Relaxed structures from a DFT study of atomic Cl adsorbed on Al-terminated θ-CuAl2(001) precovered with 6.8 CH3 per nm²

They can include metastable forms and reference structures, such as a clean host or a free molecule. Learned potentials proposed many of the starting structures, and made any amorphous part.

A slab (Al64C10ClCu24H30), relaxed in rev-vdW-DF2 with the first 48 atoms held:
129
Lattice="12.0884 0 0 0 12.0884 0 0 0 22.5" pbc="T T F"
Al 3.979 0.957 6
Al 10.023 0.957 6
Al 0.957 2.065 6
Al 7.001 2.065 6
Al 5.088 3.979 6
Al 11.132 3.979 6
Al 2.065 5.088 6
Al 8.11 5.088 6
Al 3.979 7.001 6
Al 10.023 7.001 6
Al 0.957 8.11 6
Al 7.001 8.11 6
Al 5.088 10.023 6
Al 11.132 10.023 6
Al 2.065 11.132 6
Al 8.11 11.132 6
Cu 0 0 7.218
Cu 6.044 0 7.218
Cu 3.022 3.022 7.218
Cu 9.066 3.022 7.218
Cu 0 6.044 7.218
Cu 6.044 6.044 7.218
Cu 3.022 9.066 7.218
Cu 9.066 9.066 7.218
Al 2.065 0.957 8.435
Al 8.11 0.957 8.435
Al 5.088 2.065 8.435
Al 11.132 2.065 8.435
Al 0.957 3.979 8.435
Al 7.001 3.979 8.435
Al 3.979 5.088 8.435
Al 10.023 5.088 8.435
Al 2.065 7.001 8.435
Al 8.11 7.001 8.435
Al 5.088 8.11 8.435
Al 11.132 8.11 8.435
Al 0.957 10.023 8.435
Al 7.001 10.023 8.435
Al 3.979 11.132 8.435
Al 10.023 11.132 8.435
Cu 0 0 9.653
Cu 6.044 0 9.653
Cu 3.022 3.022 9.653
Cu 9.066 3.022 9.653
Cu 0 6.044 9.653
Cu 6.044 6.044 9.653
Cu 3.022 9.066 9.653
Cu 9.066 9.066 9.653
Al 0.927 2.089 10.76
Al 5.104 3.957 10.761
Al 10.029 6.985 10.816
Al 1.009 8.068 10.835
Al 6.953 8.143 10.847
Al 5.054 10.042 10.823
Al 11.16 9.978 10.753
Al 8.092 11.134 10.811
Al 3.948 0.916 10.854
Al 10.019 0.99 10.851
Al 7.059 2.031 10.864
Al 11.062 4.024 10.873
Al 8.102 5.046 10.856
Al 2.1 5.123 10.856
Al 3.998 6.995 10.903
Al 2.077 11.131 10.878
Cu 12.082 0.05 12.128
Cu 3.012 3.005 12.081
Cu 6.046 5.996 12.121
Cu 9.065 9.057 12.088
Cu 6.069 12.065 12.141
Cu 9.058 3.02 12.244
Cu 12.065 6.092 12.178
Cu 3.039 9.031 12.158
Al 5.279 2.208 12.934
Al 0.746 3.837 12.93
Al 9.836 11.281 12.937
Al 8.298 6.826 12.956
Al 0.704 9.946 12.978
Al 5.209 8.055 13.259
Al 1.669 1.352 13.443
Al 4.338 4.705 13.431
Al 4.427 10.721 13.437
Al 7.249 10.15 13.503
Al 7.895 1.114 13.597
Al 10.891 1.832 13.611
Al 7.207 4.203 13.619
Al 10.226 4.925 13.608
Al 1.566 7.478 13.553
Al 10.83 8.019 13.592
C 3.68 4.593 15.303
C 2.086 1.334 15.382
H 2.586 4.69 15.359
Cl 5.39 7.582 15.393
C 3.99 10.857 15.363
C 7.354 1.24 15.523
C 1.834 7.338 15.511
C 7.619 10.07 15.469
H 2.906 10.855 15.54
H 6.288 0.982 15.63
H 3.167 1.319 15.57
C 10.813 1.345 15.558
C 7.313 4.636 15.573
C 10.681 4.761 15.552
C 10.53 8.16 15.562
H 11.001 0.266 15.688
H 3.941 3.582 15.651
H 11.762 4.886 15.719
H 7.365 5.722 15.737
H 7.695 9.011 15.748
H 1.69 2.277 15.79
H 2.887 7.205 15.777
H 10.599 9.227 15.832
H 4.407 9.95 15.827
H 8.556 10.571 15.75
H 1.622 0.5 15.927
H 9.544 7.796 15.883
H 1.49 8.29 15.946
H 4.428 11.733 15.859
H 9.845 1.576 16.02
H 7.506 2.233 15.959
H 10.384 3.796 15.981
H 4.138 5.331 15.972
H 1.245 6.523 15.956
H 6.794 10.51 16.047
H 7.928 0.517 16.117
H 11.59 1.889 16.114
H 8.182 4.174 16.057
H 6.404 4.27 16.075
H 10.159 5.552 16.108
H 11.3 7.62 16.128

A slab (Al64C10ClCu24H30), relaxed in rev-vdW-DF2 with the first 48 atoms held:
129
Lattice="12.0884 0 0 0 12.0884 0 0 0 22.5" pbc="T T F"
Al 3.979 0.957 6
Al 10.023 0.957 6
Al 0.957 2.065 6
Al 7.001 2.065 6
Al 5.088 3.979 6
Al 11.132 3.979 6
Al 2.065 5.088 6
Al 8.11 5.088 6
Al 3.979 7.001 6
Al 10.023 7.001 6
Al 0.957 8.11 6
Al 7.001 8.11 6
Al 5.088 10.023 6
Al 11.132 10.023 6
Al 2.065 11.132 6
Al 8.11 11.132 6
Cu 0 0 7.218
Cu 6.044 0 7.218
Cu 3.022 3.022 7.218
Cu 9.066 3.022 7.218
Cu 0 6.044 7.218
Cu 6.044 6.044 7.218
Cu 3.022 9.066 7.218
Cu 9.066 9.066 7.218
Al 2.065 0.957 8.435
Al 8.11 0.957 8.435
Al 5.088 2.065 8.435
Al 11.132 2.065 8.435
Al 0.957 3.979 8.435
Al 7.001 3.979 8.435
Al 3.979 5.088 8.435
Al 10.023 5.088 8.435
Al 2.065 7.001 8.435
Al 8.11 7.001 8.435
Al 5.088 8.11 8.435
Al 11.132 8.11 8.435
Al 0.957 10.023 8.435
Al 7.001 10.023 8.435
Al 3.979 11.132 8.435
Al 10.023 11.132 8.435
Cu 0 0 9.653
Cu 6.044 0 9.653
Cu 3.022 3.022 9.653
Cu 9.066 3.022 9.653
Cu 0 6.044 9.653
Cu 6.044 6.044 9.653
Cu 3.022 9.066 9.653
Cu 9.066 9.066 9.653
Al 9.953 0.857 10.665
Al 2.148 5.146 10.671
Al 3.994 0.968 10.813
Al 11.2 3.913 10.805
Al 8.075 5.122 10.768
Al 4.053 7.034 10.822
Al 10.007 7.047 10.793
Al 5.161 9.942 10.805
Al 8.057 11.037 10.85
Al 2.064 11.138 10.775
Al 6.917 2.13 10.852
Al 0.889 8.188 10.857
Al 1.014 2.017 10.984
Al 5.066 4.003 11.042
Al 7.039 8.074 11.018
Al 11.1 10.043 11.051
Cu 9.038 3.045 12.026
Cu 12.053 6.072 12.05
Cu 3.034 9.024 12.052
Cu 6.063 12.059 12.089
Cu 3.054 2.965 12.219
Cu 6.024 6.049 12.232
Cu 0.034 12.074 12.182
Cu 9.067 9.069 12.276
Al 8.311 0.874 12.895
Al 9.835 5.232 12.851
Al 2.162 6.777 12.907
Al 3.855 11.194 12.893
Al 10.964 1.962 13.015
Al 1.074 4.141 13.029
Al 1.242 10.203 13.318
Al 7.282 4.21 13.368
Al 4.796 1.636 13.463
Al 10.8 7.712 13.477
Al 4.66 7.756 13.471
Al 7.4 10.481 13.527
Al 1.964 0.997 13.562
Al 4.047 4.89 13.584
Al 7.935 7.121 13.582
Al 10.22 11.112 13.59
Cl 11.705 3.401 14.768
C 7.564 3.741 15.289
C 1.344 9.749 15.253
C 5.07 1.392 15.424
H 7.845 2.68 15.379
C 11.196 7.395 15.409
C 4.549 8.297 15.385
H 1.841 8.777 15.367
C 1.749 1.213 15.54
H 4.256 9.354 15.459
C 7.132 10.609 15.494
H 4.954 0.316 15.623
H 8.427 4.334 15.629
C 4.144 4.782 15.575
H 10.813 6.389 15.645
C 7.746 7.106 15.572
H 0.189 7.386 15.6
C 10.426 11.184 15.578
H 1.984 10.506 15.73
H 6.069 1.689 15.764
H 3.744 7.702 15.844
H 0.392 9.723 15.788
H 6.153 10.254 15.833
H 7.219 11.672 15.762
H 0.727 1.01 15.887
H 2.021 2.226 15.872
H 6.891 6.484 15.872
H 11.411 11.575 15.865
H 2.425 0.505 16.043
H 4.323 1.926 16.021
H 4.559 3.851 15.974
H 6.721 3.948 15.96
H 3.115 4.888 15.96
H 4.733 5.616 15.982
H 8.651 6.651 16.001
H 5.462 8.137 15.965
H 7.627 8.097 16.025
H 7.913 10.062 16.037
H 9.662 11.881 15.957
H 10.724 8.111 16.096
H 10.277 10.222 16.089

A slab (Al64C10ClCu24H30), relaxed in rev-vdW-DF2 with the first 48 atoms held:
129
Lattice="12.0884 0 0 0 12.0884 0 0 0 22.5" pbc="T T F"
Al 3.979 0.957 6
Al 10.023 0.957 6
Al 0.957 2.065 6
Al 7.001 2.065 6
Al 5.088 3.979 6
Al 11.132 3.979 6
Al 2.065 5.088 6
Al 8.11 5.088 6
Al 3.979 7.001 6
Al 10.023 7.001 6
Al 0.957 8.11 6
Al 7.001 8.11 6
Al 5.088 10.023 6
Al 11.132 10.023 6
Al 2.065 11.132 6
Al 8.11 11.132 6
Cu 0 0 7.218
Cu 6.044 0 7.218
Cu 3.022 3.022 7.218
Cu 9.066 3.022 7.218
Cu 0 6.044 7.218
Cu 6.044 6.044 7.218
Cu 3.022 9.066 7.218
Cu 9.066 9.066 7.218
Al 2.065 0.957 8.435
Al 8.11 0.957 8.435
Al 5.088 2.065 8.435
Al 11.132 2.065 8.435
Al 0.957 3.979 8.435
Al 7.001 3.979 8.435
Al 3.979 5.088 8.435
Al 10.023 5.088 8.435
Al 2.065 7.001 8.435
Al 8.11 7.001 8.435
Al 5.088 8.11 8.435
Al 11.132 8.11 8.435
Al 0.957 10.023 8.435
Al 7.001 10.023 8.435
Al 3.979 11.132 8.435
Al 10.023 11.132 8.435
Cu 0 0 9.653
Cu 6.044 0 9.653
Cu 3.022 3.022 9.653
Cu 9.066 3.022 9.653
Cu 0 6.044 9.653
Cu 6.044 6.044 9.653
Cu 3.022 9.066 9.653
Cu 9.066 9.066 9.653
Al 11.148 9.989 10.739
Al 0.926 2.106 10.777
Al 5.106 3.953 10.752
Al 2.065 5.105 10.848
Al 3.943 6.951 10.786
Al 10.024 7 10.817
Al 0.972 8.079 10.821
Al 8.126 11.161 10.785
Al 3.957 0.923 10.863
Al 10.037 1.021 10.865
Al 7.056 2.043 10.856
Al 11.056 4.034 10.885
Al 8.1 5.057 10.853
Al 6.963 8.128 10.865
Al 5.087 10.009 10.861
Al 2.074 11.135 10.882
Cu 0.022 0.094 12.139
Cu 3.01 3.029 12.085
Cu 6.028 5.999 12.105
Cu 2.973 9.021 12.121
Cu 9.048 9.086 12.098
Cu 6.087 12.077 12.137
Cu 9.048 3.044 12.243
Cu 12.052 6.114 12.185
Al 5.282 2.234 12.931
Al 0.749 3.879 12.941
Al 8.295 6.836 12.949
Al 9.904 11.321 12.935
Al 0.646 9.957 12.967
Al 4.961 7.97 13.118
Al 4.061 11.057 13.175
Al 4.324 4.721 13.424
Al 1.675 1.418 13.504
Al 7.409 10.414 13.508
Al 7.906 1.179 13.599
Al 10.91 1.896 13.598
Al 7.196 4.237 13.615
Al 10.214 4.946 13.61
Al 1.536 7.51 13.571
Al 10.801 8.029 13.606
C 3.795 11.062 15.133
Cl 5.321 7.86 15.246
C 3.728 4.704 15.317
H 2.636 4.802 15.407
H 2.737 11.006 15.424
C 7.361 1.348 15.526
C 10.792 1.363 15.533
C 2.013 1.532 15.464
C 1.78 7.385 15.537
H 4.284 10.142 15.486
C 7.518 10.134 15.477
H 11.039 0.294 15.649
H 6.271 1.22 15.635
C 7.231 4.716 15.561
C 10.657 4.768 15.557
C 10.468 8.199 15.569
H 4.261 11.918 15.64
H 3.088 1.573 15.68
H 4.005 3.715 15.714
H 11.744 4.818 15.73
H 7.114 5.803 15.688
H 7.627 9.068 15.703
H 1.568 2.476 15.815
H 2.828 7.25 15.82
H 10.504 9.274 15.816
H 4.206 5.478 15.928
H 9.485 7.817 15.88
H 8.411 10.658 15.85
H 1.571 0.707 16.038
H 9.803 1.532 15.974
H 7.63 2.314 15.968
H 10.291 3.83 15.993
H 1.181 6.575 15.98
H 1.433 8.341 15.961
H 6.634 10.515 16.007
H 7.843 0.56 16.12
H 11.522 1.938 16.119
H 6.388 4.228 16.073
H 8.157 4.41 16.064
H 10.191 5.6 16.104
H 11.24 7.692 16.163

A slab (Al64C10ClCu24H30), relaxed in rev-vdW-DF2 with the first 48 atoms held:
129
Lattice="12.0884 0 0 0 12.0884 0 0 0 22.5" pbc="T T F"
Al 3.979 0.957 6
Al 10.023 0.957 6
Al 0.957 2.065 6
Al 7.001 2.065 6
Al 5.088 3.979 6
Al 11.132 3.979 6
Al 2.065 5.088 6
Al 8.11 5.088 6
Al 3.979 7.001 6
Al 10.023 7.001 6
Al 0.957 8.11 6
Al 7.001 8.11 6
Al 5.088 10.023 6
Al 11.132 10.023 6
Al 2.065 11.132 6
Al 8.11 11.132 6
Cu 0 0 7.218
Cu 6.044 0 7.218
Cu 3.022 3.022 7.218
Cu 9.066 3.022 7.218
Cu 0 6.044 7.218
Cu 6.044 6.044 7.218
Cu 3.022 9.066 7.218
Cu 9.066 9.066 7.218
Al 2.065 0.957 8.435
Al 8.11 0.957 8.435
Al 5.088 2.065 8.435
Al 11.132 2.065 8.435
Al 0.957 3.979 8.435
Al 7.001 3.979 8.435
Al 3.979 5.088 8.435
Al 10.023 5.088 8.435
Al 2.065 7.001 8.435
Al 8.11 7.001 8.435
Al 5.088 8.11 8.435
Al 11.132 8.11 8.435
Al 0.957 10.023 8.435
Al 7.001 10.023 8.435
Al 3.979 11.132 8.435
Al 10.023 11.132 8.435
Cu 0 0 9.653
Cu 6.044 0 9.653
Cu 3.022 3.022 9.653
Cu 9.066 3.022 9.653
Cu 0 6.044 9.653
Cu 6.044 6.044 9.653
Cu 3.022 9.066 9.653
Cu 9.066 9.066 9.653
Al 9.994 6.987 10.738
Al 3.959 0.937 10.763
Al 0.921 2.098 10.848
Al 6.98 2.074 10.828
Al 5.128 3.958 10.829
Al 2.108 5.111 10.785
Al 8.083 5.076 10.805
Al 7.009 8.104 10.809
Al 5.073 10.019 10.828
Al 11.166 10.005 10.784
Al 9.995 0.962 10.882
Al 11.124 3.977 10.879
Al 4.031 7.071 10.881
Al 1.021 8.087 10.864
Al 2.04 11.078 10.864
Al 8.124 11.17 10.877
Cu 6.011 0.012 12.11
Cu 3.054 3.029 12.09
Cu 9.009 3.077 12.117
Cu 9.088 9.082 12.097
Cu 12.069 12.056 12.139
Cu 0.099 6.006 12.152
Cu 6.117 6.083 12.166
Cu 3.042 9.068 12.232
Al 2.201 0.794 12.937
Al 3.91 5.282 12.929
Al 11.327 8.215 12.934
Al 6.819 9.819 12.946
Al 9.941 5.404 12.966
Al 11.1 2.047 13.135
Al 7.949 1.112 13.218
Al 4.704 1.695 13.455
Al 1.464 4.378 13.527
Al 7.484 4.503 13.546
Al 10.429 10.704 13.498
Al 4.159 10.98 13.46
Al 1.912 7.216 13.594
Al 8.014 7.339 13.609
Al 4.941 7.899 13.622
Al 1.178 10.221 13.594
C 11.053 2.433 15.078
C 7.943 0.792 15.169
H 11.138 3.506 15.298
C 4.64 2.146 15.39
H 10.058 2.115 15.416
H 7.228 12.083 15.421
C 1.609 4.034 15.487
C 7.226 4.349 15.509
C 1.417 7.36 15.535
C 10.161 10.608 15.469
C 1.336 10.805 15.512
Cl 4.858 10.773 15.548
H 8.91 0.549 15.609
H 7.597 1.724 15.636
H 4.625 3.23 15.564
C 4.738 7.451 15.563
C 8.241 7.694 15.563
H 1.061 11.869 15.602
H 11.81 1.893 15.664
H 1.62 2.958 15.705
H 4.543 6.382 15.741
H 0.343 7.154 15.679
H 9.1 10.52 15.731
H 3.689 1.731 15.761
H 6.773 3.41 15.838
H 2.572 4.45 15.82
H 9.326 7.746 15.755
H 10.668 9.697 15.822
H 6.584 5.168 15.863
H 7.795 8.644 15.893
H 2.347 10.681 15.921
H 5.447 1.687 15.974
H 8.211 4.444 15.992
H 3.932 8.034 16.026
H 1.638 8.346 15.962
H 10.595 11.465 16.004
H 0.812 4.504 16.078
H 1.983 6.616 16.112
H 5.673 7.722 16.072
H 0.639 10.232 16.14
H 7.833 6.886 16.184

A slab (Al64C10ClCu24H30), relaxed in rev-vdW-DF2 with the first 48 atoms held:
129
Lattice="12.0884 0 0 0 12.0884 0 0 0 22.5" pbc="T T F"
Al 3.979 0.957 6
Al 10.023 0.957 6
Al 0.957 2.065 6
Al 7.001 2.065 6
Al 5.088 3.979 6
Al 11.132 3.979 6
Al 2.065 5.088 6
Al 8.11 5.088 6
Al 3.979 7.001 6
Al 10.023 7.001 6
Al 0.957 8.11 6
Al 7.001 8.11 6
Al 5.088 10.023 6
Al 11.132 10.023 6
Al 2.065 11.132 6
Al 8.11 11.132 6
Cu 0 0 7.218
Cu 6.044 0 7.218
Cu 3.022 3.022 7.218
Cu 9.066 3.022 7.218
Cu 0 6.044 7.218
Cu 6.044 6.044 7.218
Cu 3.022 9.066 7.218
Cu 9.066 9.066 7.218
Al 2.065 0.957 8.435
Al 8.11 0.957 8.435
Al 5.088 2.065 8.435
Al 11.132 2.065 8.435
Al 0.957 3.979 8.435
Al 7.001 3.979 8.435
Al 3.979 5.088 8.435
Al 10.023 5.088 8.435
Al 2.065 7.001 8.435
Al 8.11 7.001 8.435
Al 5.088 8.11 8.435
Al 11.132 8.11 8.435
Al 0.957 10.023 8.435
Al 7.001 10.023 8.435
Al 3.979 11.132 8.435
Al 10.023 11.132 8.435
Cu 0 0 9.653
Cu 6.044 0 9.653
Cu 3.022 3.022 9.653
Cu 9.066 3.022 9.653
Cu 0 6.044 9.653
Cu 6.044 6.044 9.653
Cu 3.022 9.066 9.653
Cu 9.066 9.066 9.653
Al 6.989 8.136 10.737
Al 3.962 0.924 10.839
Al 0.937 2.086 10.753
Al 5.099 3.945 10.792
Al 10.003 6.96 10.787
Al 5.075 10.042 10.803
Al 8.102 11.124 10.822
Al 2.08 11.162 10.838
Al 10.029 0.981 10.85
Al 7.048 2.032 10.861
Al 11.078 4.003 10.856
Al 8.085 5.015 10.871
Al 2.086 5.113 10.858
Al 3.973 6.998 10.874
Al 0.968 8.125 10.874
Al 11.177 9.998 10.85
Cu 0.007 0.039 12.11
Cu 3.03 2.997 12.094
Cu 12.054 6.059 12.144
Cu 9.085 9.027 12.097
Cu 3.079 9.112 12.111
Cu 9.08 2.995 12.232
Cu 6.007 5.939 12.155
Cu 6.06 12.005 12.157
Al 0.759 3.807 12.936
Al 8.209 6.797 12.936
Al 9.857 11.254 12.931
Al 5.292 2.122 12.959
Al 5.404 8.181 12.959
Al 2.047 7.024 13.136
Al 1.043 10.103 13.148
Al 7.97 1.016 13.441
Al 1.699 1.319 13.429
Al 4.407 4.558 13.544
Al 10.69 7.683 13.521
Al 10.917 1.795 13.616
Al 7.23 4.115 13.614
Al 10.222 4.851 13.593
Al 7.33 10.096 13.607
Al 4.493 10.628 13.555
C 2.471 7.096 15.071
C 0.667 10.155 15.091
C 2.238 1.339 15.343
H 3.54 6.949 15.272
H 11.816 10.687 15.288
H 2.226 8.119 15.39
H 3.321 1.208 15.479
Cl 7.248 1.297 15.509
C 4.044 4.431 15.501
C 10.835 4.741 15.506
C 10.575 7.946 15.493
H 1.478 10.758 15.52
C 4.317 10.791 15.527
C 10.762 1.347 15.568
C 7.44 4.58 15.554
H 11.858 5.144 15.581
H 0.645 9.201 15.621
C 7.703 9.982 15.565
H 10.665 0.263 15.729
H 1.979 2.345 15.71
H 2.966 4.452 15.712
H 7.462 5.669 15.725
H 1.899 6.388 15.688
H 4.436 3.459 15.84
H 9.676 7.417 15.843
H 7.717 8.915 15.844
H 10.459 9.003 15.755
H 8.67 10.423 15.848
H 10.84 3.725 15.914
H 3.301 10.991 15.879
H 4.977 11.585 15.907
H 1.711 0.608 15.969
H 9.88 1.816 16.026
H 8.349 4.138 15.981
H 11.44 7.536 16.034
H 4.641 9.832 15.962
H 11.66 1.685 16.105
H 6.587 4.161 16.105
H 4.53 5.221 16.09
H 10.188 5.354 16.148
H 6.925 10.485 16.152

A slab (Al64C10Cu24H30), relaxed in rev-vdW-DF2 with the first 48 atoms held:
128
Lattice="12.0884 0 0 0 12.0884 0 0 0 22.5" pbc="T T F"
Al 3.979 0.957 6
Al 10.023 0.957 6
Al 0.957 2.065 6
Al 7.001 2.065 6
Al 5.088 3.979 6
Al 11.132 3.979 6
Al 2.065 5.088 6
Al 8.11 5.088 6
Al 3.979 7.001 6
Al 10.023 7.001 6
Al 0.957 8.11 6
Al 7.001 8.11 6
Al 5.088 10.023 6
Al 11.132 10.023 6
Al 2.065 11.132 6
Al 8.11 11.132 6
Cu 0 0 7.218
Cu 6.044 0 7.218
Cu 3.022 3.022 7.218
Cu 9.066 3.022 7.218
Cu 0 6.044 7.218
Cu 6.044 6.044 7.218
Cu 3.022 9.066 7.218
Cu 9.066 9.066 7.218
Al 2.065 0.957 8.435
Al 8.11 0.957 8.435
Al 5.088 2.065 8.435
Al 11.132 2.065 8.435
Al 0.957 3.979 8.435
Al 7.001 3.979 8.435
Al 3.979 5.088 8.435
Al 10.023 5.088 8.435
Al 2.065 7.001 8.435
Al 8.11 7.001 8.435
Al 5.088 8.11 8.435
Al 11.132 8.11 8.435
Al 0.957 10.023 8.435
Al 7.001 10.023 8.435
Al 3.979 11.132 8.435
Al 10.023 11.132 8.435
Cu 0 0 9.653
Cu 6.044 0 9.653
Cu 3.022 3.022 9.653
Cu 9.066 3.022 9.653
Cu 0 6.044 9.653
Cu 6.044 6.044 9.653
Cu 3.022 9.066 9.653
Cu 9.066 9.066 9.653
Al 0.925 2.096 10.755
Al 5.119 3.948 10.755
Al 10.039 6.989 10.825
Al 0.999 8.075 10.823
Al 6.981 8.146 10.763
Al 11.152 9.986 10.763
Al 5.046 10.057 10.823
Al 8.094 11.143 10.825
Al 3.957 0.93 10.86
Al 10.02 0.992 10.858
Al 7.069 2.017 10.885
Al 11.064 4.028 10.885
Al 2.087 5.114 10.86
Al 8.113 5.052 10.858
Al 3.964 6.977 10.853
Al 2.08 11.155 10.854
Cu 12.081 0.051 12.12
Cu 3.022 3.022 12.08
Cu 6.051 5.993 12.12
Cu 3.022 9.066 12.124
Cu 9.066 9.066 12.095
Cu 12.076 6.09 12.19
Cu 6.056 12.043 12.189
Cu 9.066 3.022 12.254
Al 5.28 2.215 12.941
Al 0.763 3.829 12.941
Al 8.298 6.843 12.95
Al 9.835 11.289 12.95
Al 5.317 8.173 12.959
Al 0.726 9.959 12.959
Al 1.716 1.315 13.394
Al 4.329 4.729 13.394
Al 1.591 7.492 13.523
Al 4.453 10.641 13.522
Al 7.905 1.116 13.607
Al 10.922 1.831 13.609
Al 7.21 4.213 13.609
Al 10.227 4.928 13.607
Al 10.856 8.025 13.571
Al 7.275 10.107 13.569
C 2.246 1.264 15.306
C 3.793 4.782 15.304
H 3.335 1.193 15.431
H 2.704 4.856 15.426
C 2 7.474 15.467
C 10.601 8.182 15.548
C 7.529 9.948 15.546
C 4.042 10.663 15.466
C 7.457 1.277 15.555
C 10.923 1.347 15.559
C 7.208 4.695 15.559
C 10.673 4.767 15.556
H 11.163 0.278 15.676
H 6.372 1.188 15.724
H 1.926 2.229 15.731
H 4.11 3.817 15.731
H 11.758 4.861 15.725
H 6.97 5.765 15.678
H 3.082 7.447 15.657
H 2.96 10.692 15.655
H 7.414 8.883 15.811
H 10.714 9.248 15.814
H 1.771 0.46 15.883
H 4.268 5.585 15.883
H 9.611 7.853 15.893
H 1.61 8.418 15.878
H 4.429 9.718 15.878
H 8.519 10.277 15.892
H 7.79 2.227 15.993
H 10.346 3.816 15.993
H 1.528 6.644 16.012
H 4.515 11.493 16.009
H 7.949 0.46 16.102
H 9.963 1.534 16.056
H 11.696 1.925 16.086
H 6.433 4.118 16.085
H 8.167 4.505 16.057
H 10.178 5.582 16.104
H 11.367 7.618 16.097
H 6.763 10.512 16.095
